Relaxed structures: amorphous Zn60Ga20W20 oxide

A learned potential made each cell by melting and quenching, and DFT then relaxed it at 0 K.

A cell of the glass, with its volume free (Ga8O60W8Zn24), relaxed in r2SCAN+rVV10:
100
Lattice="10.9823 0 0 0 10.9823 0 0 0 10.9823" pbc="T T T"
O 0.258 7.188 0.309
O 9.415 2.769 0.429
O 0.288 0.747 0.694
Zn 2.762 3.238 0.756
O 8.445 5.839 0.775
O 3.111 7.094 0.901
O 6.355 1.401 1.089
O 4.678 9.769 1.107
O 3.177 1.477 1.291
Ga 4.766 0.592 1.529
O 9.616 9.581 1.547
O 5.985 6.84 1.578
Ga 1.513 7.793 1.594
Zn 6.245 8.728 1.585
Zn 9.878 6.767 1.827
Zn 1.711 0.328 1.936
O 6.026 4.278 1.931
Zn 4.343 5.753 1.924
O 2.389 4.506 2.262
O 1.987 9.436 2.25
Zn 7.269 2.64 2.361
Ga 7.362 5.709 2.453
O 8.763 1.2 2.551
O 0.472 7.089 2.94
O 7.208 9.708 2.882
W 8.859 10.469 2.901
O 8.423 4.107 2.969
Zn 3.638 9.343 3.108
O 8.525 7.055 3.171
O 4.565 0.2 3.351
O 1.357 0.773 3.917
O 4.047 5.369 3.875
O 0.477 3.678 3.95
Zn 5.643 4.28 4.064
W 2.149 4.402 4.052
O 10.16 10.153 4.141
O 6.153 2.485 4.274
Ga 9.639 3.999 4.292
O 4.841 8.596 4.313
Zn 4.292 1.654 4.5
O 6.66 5.883 4.467
Zn 10.908 8.018 4.485
Zn 5.909 10.166 4.538
O 7.626 0.106 4.889
Zn 4.893 6.829 4.893
O 3.065 3.054 4.97
Ga 8.288 6.655 5.037
O 1.774 5.801 5.091
O 9.732 5.501 5.345
Ga 7.457 1.869 5.446
O 1.25 9.243 5.411
W 0.866 10.975 5.436
O 8.999 2.813 5.577
O 9.3 8.153 5.622
Zn 8.821 10.036 5.935
O 4.913 0.401 6.022
O 10.293 0.548 6.291
Zn 0.356 5.499 6.474
O 1.992 0.755 6.654
O 4.773 6.167 6.786
Zn 10.277 2.569 6.991
Zn 2.376 2.752 6.964
O 0.8 3.707 6.978
O 7.493 6.733 7.073
O 6.75 1.846 7.17
Zn 9.087 7.883 7.611
W 5.156 1.087 7.679
O 10.958 6.953 7.693
O 4.088 2.496 7.845
O 5.844 8.671 7.839
O 8.459 9.788 7.806
W 5.864 6.884 7.981
O 0.522 10.033 8.212
O 3.811 10.684 8.237
Zn 9.765 0.036 8.481
O 10.254 1.922 8.841
W 2.078 10.67 8.859
Zn 6.931 9.759 9.027
O 5.994 0.511 9.288
O 6.428 5.793 9.395
O 1.681 5.972 9.419
O 4.351 7.316 9.403
O 1.744 1.284 9.507
O 10.009 5.036 9.495
W 10.922 6.543 9.506
O 9.551 7.882 9.585
O 7.143 3.153 9.996
O 8.691 0.224 10.207
Ga 3.273 6.098 10.256
O 2.285 9.586 10.256
Ga 7.3 1.385 10.455
W 10.863 2.117 10.611
Zn 8.558 4.325 10.584
Zn 4.003 8.711 10.696
O 7.101 8.801 10.72
Zn 9.013 9.34 10.741
Zn 7.118 6.896 10.819
O 1.032 3.431 10.876
Zn 5.788 4.094 10.882
O 3.961 4.545 10.925

A cell of the glass, with its volume free (Ga8O60W8Zn24), relaxed in r2SCAN+rVV10:
100
Lattice="10.8711 0 0 0 10.8711 0 0 0 10.8711" pbc="T T T"
Ga 4.732 5.358 0.061
O 9.281 4.361 0.279
Zn 10.643 0.598 0.521
O 3.71 1.552 0.562
O 1.127 6.969 0.703
Zn 0.18 5.227 0.802
O 1.215 1.929 1.047
W 7.788 3.717 0.97
O 8.247 8.946 1.102
O 6.055 0.388 1.217
O 4.686 9.181 1.6
O 4.507 6.066 1.723
O 1.76 4.41 1.864
Zn 6.58 9.484 1.94
W 4.359 0.603 2.018
O 10.282 0.124 2.319
O 7.332 5.165 2.282
O 2.682 10.802 2.379
O 8.076 2.74 2.491
Ga 2.874 5.729 2.52
Zn 9.398 9.273 2.613
O 10.335 5.212 2.709
O 4.758 2.111 2.909
Zn 1.327 1.097 3.03
O 0.195 8.396 3.068
Zn 9.319 1.401 3.303
Zn 5.553 5.5 3.307
Zn 3.895 8.61 3.306
Ga 0.678 3.974 3.371
Ga 8.743 5.588 3.456
O 2.576 7.221 3.615
O 7.598 9.701 3.606
O 8.521 7.409 3.696
O 0.081 2.33 3.813
O 4.828 10.448 3.813
O 3.647 4.674 3.899
O 5.649 7.488 4.119
Ga 4.272 2.98 4.55
Zn 7.407 3.103 4.531
O 2.672 1.847 4.675
O 5.955 4.226 4.728
Zn 6.599 0.24 4.777
W 7.181 8.12 4.818
W 0.71 8.539 4.755
O 8.295 1.481 4.948
O 2.184 9.548 4.977
Zn 3.48 0.147 5.119
O 1.255 4.485 5.088
O 8.837 4.633 5.098
Zn 2.594 5.952 5.222
O 5.537 1.694 5.499
O 10.221 9.451 5.469
O 0.642 6.992 5.707
Zn 10.599 5.209 5.932
O 6.999 9.548 6.019
Zn 1.871 2.882 6.136
O 7.649 6.995 6.11
Zn 9.402 2.08 6.384
Zn 5.155 4.817 6.433
O 3.961 6.258 6.418
O 3.799 3.304 6.646
Zn 8.794 9.773 6.822
Zn 8 5.178 6.86
O 3.765 0.333 7.137
Ga 4.85 1.872 7.205
O 0.27 2.649 7.236
O 9.317 0.53 7.572
O 9.89 5.182 7.745
O 3.482 8.548 7.657
O 6.413 5.012 7.835
Zn 3.982 6.684 8.148
O 1.367 10.233 8.059
Zn 0.335 0.876 8.262
O 8.569 2.998 8.258
Zn 9.891 6.955 8.313
O 8.863 8.547 8.276
W 3.127 10.036 8.446
O 5.912 1.852 8.67
O 0.883 7.414 8.744
Ga 10.349 3.566 8.782
Zn 6.724 3.579 8.995
Ga 8.55 1.284 9.153
O 2.277 1.712 9.217
O 4.56 10.233 9.626
O 10.26 1.662 9.829
O 7.798 10.543 9.766
O 4.195 6.777 9.936
O 0.866 3.976 10.017
O 6.682 8.024 10.039
W 8.287 8.718 10.123
Zn 5.957 0.629 10.166
O 2.383 9.136 10.219
O 9.587 7.323 10.344
W 0.811 8.211 10.327
O 3.562 4.003 10.501
O 10.528 9.647 10.544
W 2.247 2.743 10.645
O 7.631 2.248 10.736
Zn 4.627 8.475 10.709
O 6.349 4.465 10.826

A cell of the glass, with its volume free (Ga8O60W8Zn24), relaxed in r2SCAN+rVV10:
100
Lattice="10.7165 0 0 0 10.7165 0 0 0 10.7165" pbc="T T T"
Zn 0.86 4.495 0.008
O 6.79 3.008 0.229
W 2.316 1.271 0.42
Zn 4.691 9.519 0.44
W 8.559 3.642 0.522
O 7.805 5.332 0.808
O 3.933 7.645 0.908
Ga 7.47 1.021 1.018
O 4.087 1.556 0.99
O 1.897 3.008 1.037
O 4.264 4.501 0.957
O 2.057 5.721 1.006
O 10.1 4.324 1.332
Zn 8.743 7.089 1.329
O 10.659 7.753 1.287
Ga 5.936 5.364 1.379
O 8.087 9.957 1.444
O 1.413 0.212 1.51
Zn 10.132 9.853 1.506
O 8.716 2.261 1.755
Ga 2.814 4.404 2.245
Ga 1.28 6.941 2.246
O 4.991 9.466 2.324
O 6.395 1.078 2.543
O 6.053 6.972 2.475
W 4.301 7.686 2.806
O 6.213 4.273 2.929
O 2.401 8.257 2.926
Zn 6.789 9.787 2.923
Zn 4.564 1.651 3.086
O 8.938 6.502 3.11
Zn 10.086 4.816 3.201
O 3.778 5.972 3.201
O 10.466 10.151 3.344
Zn 1.691 10.139 3.353
Zn 7.248 2.583 3.541
O 1.135 5.5 3.508
O 3.304 3.318 3.648
Zn 7.368 5.459 3.773
O 3.165 0.614 4.003
O 8.768 3.865 4.292
O 7.924 9.179 4.37
Ga 8.833 7.58 4.642
O 4.632 8.322 4.598
Ga 9.238 10.514 4.615
Zn 4.721 4.295 4.678
O 0.339 2.345 4.823
O 5.59 2.479 4.83
O 8.423 1.402 4.925
Zn 2.315 2.156 4.903
Zn 3.771 9.982 5.235
O 10.525 7.407 5.306
O 1.843 9.489 5.277
O 7.583 6.438 5.388
Zn 1.158 5.735 5.498
Zn 5.904 7.331 5.634
W 9.638 2.919 5.755
Zn 6.643 1.681 6.116
O 5.18 5.564 6.19
O 10.023 9.839 6.157
O 10.381 4.492 6.408
O 2.686 4.675 6.392
W 0.727 8.698 6.436
O 1.907 7.23 6.68
O 7.87 3.148 6.83
Zn 6.999 4.959 6.775
O 2.23 2.205 6.907
O 4.389 10.54 6.947
O 6.597 8.439 7.093
O 9.964 1.771 7.237
Zn 3.706 6.557 7.279
O 6.867 0.439 7.548
Zn 0.921 1 7.81
O 1.478 9.855 7.82
W 5.714 9.736 7.896
W 2.624 3.725 7.963
O 10.366 7.956 8.034
O 8.051 5.659 8.139
O 4.192 8.314 8.238
Zn 9.798 4.977 8.286
Zn 8.349 1.824 8.43
O 1.064 3.901 8.827
O 3.213 5.466 8.848
O 3.958 2.93 8.908
Ga 2.74 9.181 8.972
Zn 7.194 6.522 9.497
O 1.368 1.403 9.645
O 9.215 3.381 9.595
O 6.012 9.632 9.714
W 10.634 7.832 9.803
O 1.746 7.859 9.832
O 10.455 5.977 9.894
O 8.03 0.815 9.991
Zn 8.118 9.635 10.132
O 8.514 7.763 10.24
O 3.272 10.424 10.203
O 10.309 9.605 10.263
O 5.606 6.13 10.362
Ga 3.706 6.072 10.54
Zn 4.905 2.978 10.589

A cell of the glass, with its volume free (Ga8O60W8Zn24), relaxed in r2SCAN+rVV10:
100
Lattice="10.7706 0 0 0 10.7706 0 0 0 10.7706" pbc="T T T"
O 7.099 2.968 0.036
O 7.037 8.132 0.032
O 9.727 2.691 0.106
Zn 0.623 1.427 0.213
O 7.954 0.155 0.367
O 1.422 3.282 0.41
Zn 2.037 7.049 0.414
O 5.321 10.336 0.366
W 6.42 6.498 0.471
Zn 6.309 1.265 0.861
Zn 3.444 2.694 0.936
O 10.459 10.564 0.909
O 7.965 5.733 1.027
O 2.579 0.922 1.13
Zn 9.716 6.65 1.153
O 5.388 5.054 1.327
O 5.141 7.412 1.66
Zn 6.739 3.751 1.909
O 3.168 9.181 1.933
Ga 5.213 9.298 1.935
W 8.908 10.049 1.867
O 9.474 8.347 1.995
Ga 1.111 4.022 2.059
O 5.512 2.278 2.271
O 2.41 6.764 2.305
O 2.973 4.105 2.376
Ga 4.081 5.805 2.434
O 7.105 9.669 2.419
O 10.554 5.392 2.498
Ga 2.992 0.28 2.843
O 9.324 0.208 3.313
O 8.17 3.529 3.253
O 4.789 10.551 3.33
O 0.139 3.144 3.384
W 2.213 8.258 3.531
W 9.527 4.536 3.817
O 1.65 9.98 3.761
O 2.805 1.794 3.925
Zn 5.874 1.403 3.975
Ga 3.672 3.465 4.137
O 4.548 5.207 4.09
O 6.545 7.718 4.091
O 8.493 6.024 4.167
Zn 6.26 9.561 4.387
O 3.635 8.074 4.53
O 0.939 7.502 4.612
Zn 1.132 2.082 4.742
O 7.123 0.315 5.135
Zn 9.06 0.579 5.219
O 5.167 2.795 5.176
O 2.252 4.076 5.357
W 7.106 6.699 5.439
O 10.15 4.57 5.547
O 6.727 4.932 5.813
Zn 4.301 5.538 5.934
O 10.578 1.655 5.994
O 7.866 2.566 6.055
Zn 1.087 5.725 6.14
O 5.008 9.662 6.095
Zn 0.399 8.587 6.277
O 5.515 7.1 6.385
O 8.237 7.479 6.539
O 9.788 9.908 6.555
W 6.39 3.23 6.698
O 2.92 6.703 6.675
W 3.933 8.364 6.785
O 2.267 9.273 6.804
Zn 6.34 0.045 6.922
Zn 10.195 3.295 7.031
Ga 2.61 3.522 7.099
O 2.811 1.783 7.432
O 4.37 4.217 7.378
O 0.424 7.02 7.488
O 5.697 1.697 7.614
Zn 10.285 0.64 7.714
Zn 8.673 8.907 7.83
O 1.034 4.173 7.868
Zn 2.171 0.015 8.033
O 9.117 2.163 8.336
O 7.002 3.817 8.287
O 7.142 9.929 8.36
O 4.272 8.27 8.477
Zn 2.109 7.221 8.59
Ga 4.201 1.694 8.724
Zn 10.029 6.624 9.019
O 3.779 10.76 9.095
O 0.658 0.402 9.194
Zn 4.435 4.791 9.309
O 9.175 4.888 9.254
O 9.45 8.384 9.479
O 5.948 5.96 9.636
W 8.547 3.268 9.693
Zn 1.218 4.602 9.781
O 2.836 5.813 9.781
O 4.265 2.975 10.008
O 1.91 8.624 10.072
Zn 0.132 9.44 10.093
Ga 6.808 9.816 10.103
O 0.319 6.181 10.687
Zn 3.148 10.072 10.763

A cell of the glass, with its volume free (Ga8O60W8Zn24), relaxed in r2SCAN+rVV10:
100
Lattice="10.6632 0 0 0 10.6632 0 0 0 10.6632" pbc="T T T"
O 2.501 8.764 0.003
Ga 1.248 4.214 0.238
O 5.373 9.679 0.281
O 10.369 5.396 0.515
O 7.266 6.67 0.541
O 7.885 9.322 0.577
O 2.759 0.6 0.737
O 0.412 2.629 0.743
Zn 5.655 5.378 0.754
O 4.713 7.322 0.873
Zn 0.744 8.81 0.948
O 7.184 4.009 1.048
W 6.426 8.238 1.027
Zn 4.361 1.69 1.094
O 2.508 5.114 1.282
Zn 3.63 9.47 1.436
Zn 7.719 0.531 1.516
Zn 8.602 5.343 1.505
Ga 1.525 1.625 1.834
O 0.334 10.507 1.771
O 3.037 2.759 2.139
O 5.853 1.184 2.301
O 1.33 7.616 2.326
O 5.033 4.589 2.489
Zn 6.444 3.117 2.65
O 6.521 8.289 2.769
W 3.277 4.621 2.917
O 9.532 6.432 2.887
O 8.81 1.012 3.059
O 4.135 9.636 3.216
O 1.052 4.617 3.326
W 0.561 6.376 3.33
O 7.666 4.941 3.548
O 9.297 9.102 3.494
W 10.353 10.531 3.535
O 0.782 1.625 3.56
O 3.172 6.31 3.632
Ga 5.211 0.31 3.951
Zn 4.042 7.993 4.18
Zn 7.532 8.52 4.356
O 1.071 9.768 4.396
O 6.528 2.698 4.519
O 3.181 3.732 4.545
Zn 1.348 2.946 4.721
Zn 7.944 1.339 4.772
O 6.769 10.377 4.85
O 0.648 6.851 5.083
W 7.436 4.418 5.223
O 4.203 1.113 5.265
O 5.596 7.483 5.288
O 9.741 0.449 5.597
Zn 4.663 2.986 5.644
O 5.808 4.684 5.828
Zn 1.524 8.483 5.752
O 8.57 3 5.883
O 3.369 8.704 6.008
O 8.23 8.516 6.081
O 8.495 5.501 6.308
O 1.05 3.849 6.39
Zn 3.25 10.6 6.436
Zn 1.72 5.648 6.584
O 3.522 6.051 6.675
Zn 9.432 7.309 6.773
Ga 7.179 9.907 6.766
O 1.487 0.955 6.876
W 4.831 7.281 6.959
Zn 9.949 3.858 7.131
O 0.4 9.171 7.147
W 10.456 0.187 7.295
O 6.627 0.955 7.36
O 5.73 9.042 7.479
O 4.006 2.956 7.552
O 0.392 6.588 7.631
Zn 7.991 2.165 7.719
Zn 1.987 2.651 7.684
O 6.048 6.377 7.844
O 9.908 1.989 8.06
O 8.797 10.217 8.07
Zn 5.034 1.408 8.224
Zn 7.664 5.502 8.349
O 3.561 0.131 8.52
O 7.156 3.676 8.619
O 3.861 7.839 8.608
O 8.752 7.085 8.769
O 9.76 4.699 8.861
Zn 4.877 9.421 9.127
Ga 4.012 3.782 9.225
O 0.49 0.135 9.325
W 10.498 6.329 9.436
O 2.197 3.417 9.47
Zn 8.813 8.975 9.532
O 1.667 6.155 9.744
Ga 2.227 10.456 9.765
O 4.459 5.355 9.937
Zn 10.056 1.663 10.083
O 5.15 2.443 10.113
Ga 3.349 6.947 10.137
Ga 7.028 2.886 10.25
O 10.347 8.015 10.29
O 8.154 1.483 10.548

A cell of the glass, with its volume free (Ga8O60W8Zn24), relaxed in r2SCAN+rVV10:
100
Lattice="10.8428 0 0 0 10.8428 0 0 0 10.8428" pbc="T T T"
W 3.852 2.642 0.033
Ga 6 10.55 0.266
Zn 10.113 7.237 0.482
Ga 8.164 2.364 0.594
O 7.665 4.162 0.58
O 10.242 5.22 0.63
O 2.367 5.26 0.774
O 4.715 9.377 1.049
O 5.531 6.152 1.096
O 2.148 9.988 1.198
Zn 8.819 10.029 1.159
O 10.274 0.412 1.747
O 4.017 3.216 1.682
Zn 3.972 5.362 1.777
O 7.034 10.145 1.805
Zn 0.986 4.832 1.905
O 9.902 8.512 1.878
Zn 9.032 4.394 2.242
Zn 0.551 9.652 2.248
O 8.679 2.377 2.335
W 3.537 9.44 2.342
Zn 6.728 5.996 2.433
O 3.089 7.628 2.374
O 10.767 3.613 2.867
W 10.485 1.762 3.041
O 3.839 0.263 3.079
O 8.459 5.967 3.136
O 1.413 1.57 3.249
O 0.769 6.201 3.422
Zn 9.331 7.678 3.451
Ga 6.567 9.778 3.531
O 3.67 5.268 3.783
Ga 2.484 6.728 3.836
O 4.939 8.89 3.794
O 1.652 9.485 3.796
O 6.186 4.831 4.008
O 7.792 8.588 4.239
Zn 2.203 0.38 4.514
O 6.643 0.506 4.496
Zn 4.857 1.012 4.589
O 9.957 1.207 4.613
O 4.155 2.74 4.962
Zn 7.873 5.059 4.965
W 4.75 4.389 5.137
Ga 10.76 5.983 5.07
O 10.126 7.747 5.306
O 9.648 4.617 5.392
O 2.683 7.654 5.38
Zn 0.893 8.926 5.563
Zn 4.46 8.848 5.706
O 3.701 10.754 5.824
Zn 7.725 0.823 6.007
O 7.596 6.614 6.134
O 1.306 5.646 6.227
W 8.058 8.475 6.177
O 8.998 10.072 6.187
O 3.826 5.26 6.391
O 1.272 10.805 6.387
O 6.176 4.095 6.465
O 6.424 9.047 6.515
Zn 10.347 0.873 6.738
O 8.842 2.274 6.775
Zn 10.19 3.668 6.925
W 2.455 6.733 7.198
O 4.14 7.648 7.3
Zn 6.576 5.719 7.529
W 2.859 0.335 7.581
O 1.308 8.061 7.579
O 0.716 2.588 7.699
Zn 7.189 2.793 7.73
O 3.416 2.004 7.792
O 6.938 0.859 7.879
O 8.739 8.154 7.942
Zn 2.208 3.605 8.334
O 4.083 10.116 8.284
O 9.973 0.196 8.637
O 10.252 4.968 8.579
O 2.446 5.525 8.608
O 7.597 4.433 8.85
Zn 10.379 9.029 8.866
Ga 8.144 0.116 9.045
O 6.11 6.834 9.019
Ga 4.792 8.338 8.957
O 1.728 0.101 9.052
Zn 0.313 1.655 9.396
Ga 7.612 7.98 9.498
O 6.24 9.334 9.666
O 4.813 3.788 9.898
W 9.168 4.728 9.937
O 3.32 8.008 9.943
O 9.614 2.861 10.227
O 0.592 7.995 10.175
Zn 2.052 9.405 10.2
O 8.73 9.396 10.163
O 2.129 2.626 10.269
O 8.503 6.535 10.312
Zn 2.093 6.6 10.35
Zn 6.146 5.213 10.381
O 7.452 0.929 10.622
O 4.655 1.028 10.82
